Relaxed surfaces of Hf2Zr2CN3 (R-3m)

Miller indices refer to the conventional cell with roughly a = 3.2 Å, c = 31.8 Å. A slab's termination, or an adsorbate's site, needn't be the most stable one. Unless it was free, the lattice is the bulk crystal's, which may come from another functional.

A (01-18) slab (5 C, 10 Hf, 15 N and 10 Zr atoms), relaxed in r2SCAN:
40
Lattice="3.2453 0 0 0 12.9907 0 0 0 24.3079" pbc="T T F"
N 0 6.334 7.521
C 0 9.777 7.486
N 0 0.116 7.555
N 0 3.249 7.585
Zr 1.623 8.152 7.601
Hf 1.623 1.618 7.746
Hf 1.623 4.851 7.686
Zr 1.623 11.392 7.664
N 1.623 4.801 9.775
C 1.623 8.129 9.809
Hf 0 0.048 9.866
N 1.623 1.63 9.907
Hf 0 3.195 9.902
Zr 0 6.531 9.89
Zr 0 9.742 9.854
N 1.623 11.447 9.882
N 0 3.165 12.137
Zr 1.623 8.129 12.118
N 0 0.009 12.154
Hf 1.623 1.614 12.156
Zr 1.623 4.881 12.19
C 0 6.505 12.154
N 0 9.844 12.171
Hf 1.623 11.395 12.152
N 1.623 1.562 14.426
Zr 0 6.478 14.418
Hf 0 9.814 14.406
N 1.623 11.38 14.401
Hf 0 12.962 14.442
Zr 0 3.267 14.454
C 1.623 4.881 14.499
N 1.623 8.208 14.532
Zr 1.623 1.618 16.644
Hf 1.623 8.159 16.621
Hf 1.623 11.391 16.561
Zr 1.623 4.858 16.707
N 0 9.76 16.722
C 0 3.233 16.822
N 0 6.675 16.787
N 0 12.894 16.753

A (0 1 -1 11) slab (6 C, 12 Hf, 18 N and 12 Zr atoms), relaxed in r2SCAN with the first 18 atoms held:
48
Lattice="3.2453 0 0 1.6227 14.7914 0 0 0 26.7614" pbc="T T F"
Zr 1.623 11.598 11.197
N 3.245 13.288 11.532
Hf 3.245 0.041 11.727
N 1.623 1.627 11.961
Hf 3.245 3.212 12.194
N 1.623 4.757 12.389
Zr 3.245 6.447 12.724
C 1.623 8.044 12.969
Zr 3.245 9.64 13.213
N 1.623 11.33 13.548
Hf 3.245 12.875 13.743
N 1.623 14.46 13.977
Hf 1.623 1.254 14.211
N 3.245 2.799 14.405
Zr 1.623 4.489 14.741
C 3.245 6.085 14.985
Zr 1.623 7.682 15.229
N 3.245 9.372 15.565
N 1.623 2.705 7.652
Hf 3.246 3.939 7.828
N 1.623 5.634 7.98
Hf 3.246 7.16 8.3
N 1.623 8.65 8.362
Zr 3.246 10.39 8.723
C 1.623 11.985 8.861
Zr 3.245 13.527 9.305
N 3.246 0.432 9.512
Hf 1.623 1.898 9.558
N 3.246 3.59 9.937
Hf 1.623 5.205 10.239
N 3.246 6.761 10.362
Zr 1.623 8.428 10.731
C 3.246 10.02 10.916
Hf 1.622 10.936 15.721
N 3.245 12.5 15.965
Hf 1.622 14.075 16.196
N 1.622 0.845 16.425
Zr 3.245 2.548 16.717
C 1.623 4.139 17.076
Zr 3.245 5.798 17.276
N 1.623 7.512 17.544
Hf 3.245 9.008 17.643
N 1.623 10.555 18.007
Hf 3.245 12.169 18.09
N 1.623 13.615 18.478
Zr 1.623 0.477 18.586
C 3.245 2.074 19.03
Zr 1.622 3.56 19.224

A (01-15) slab (8 C, 16 Hf, 24 N and 16 Zr atoms), relaxed in r2SCAN:
64
Lattice="6.4906 0 0 1.6227 11.5986 0 0 0 25.2845" pbc="T T F"
N 4.867 2.627 7.701
Hf 3.299 1.331 7.999
Hf 6.438 1.331 7.999
N 3.244 11.433 8.216
N 6.49 11.424 8.203
Zr 1.631 9.803 8.603
Zr 4.859 9.807 8.605
C 3.244 8.213 8.733
C 6.491 8.222 8.76
Zr 1.624 6.66 9.154
Zr 4.867 6.673 9.15
N 3.231 4.953 9.416
N 6.506 4.955 9.413
Hf 4.868 3.541 9.565
Hf 1.623 3.525 9.734
N 3.248 1.834 10.074
N 6.489 1.834 10.074
Hf 1.622 0.223 10.445
Hf 4.868 0.241 10.454
N 1.621 10.302 10.755
N 4.87 10.305 10.756
Zr 3.246 8.653 11.066
Zr 6.49 8.652 11.081
C 1.621 7.05 11.309
C 4.869 7.055 11.308
Zr 3.253 5.485 11.709
Zr 6.483 5.481 11.707
N 1.622 3.782 11.894
N 4.869 3.774 11.881
Hf 3.261 2.269 12.294
Hf 6.475 2.266 12.293
N 1.624 0.703 12.608
N 4.867 0.68 12.676
Hf 1.638 10.716 12.992
Hf 4.852 10.713 12.99
N 3.245 9.208 13.404
N 6.491 9.2 13.391
Zr 1.63 7.501 13.578
Zr 4.86 7.497 13.575
C 3.244 5.927 13.976
C 6.492 5.932 13.975
Zr 1.623 4.33 14.203
Zr 4.867 4.329 14.218
N 3.244 2.677 14.528
N 6.492 2.68 14.529
Hf 1.622 1.142 14.831
Hf 4.869 1.16 14.84
N 1.624 11.148 15.211
N 4.866 11.148 15.211
Hf 6.49 9.457 15.551
Hf 3.245 9.441 15.72
N 1.608 8.027 15.871
N 4.883 8.029 15.869
Zr 3.247 6.309 16.134
Zr 6.489 6.322 16.131
C 1.622 4.76 16.525
C 4.869 4.769 16.552
Zr 3.254 3.175 16.679
Zr 6.482 3.178 16.681
N 4.869 1.549 17.068
N 1.624 1.558 17.082
Hf 0.053 0.052 17.285
Hf 3.192 0.052 17.285
N 3.246 10.355 17.584
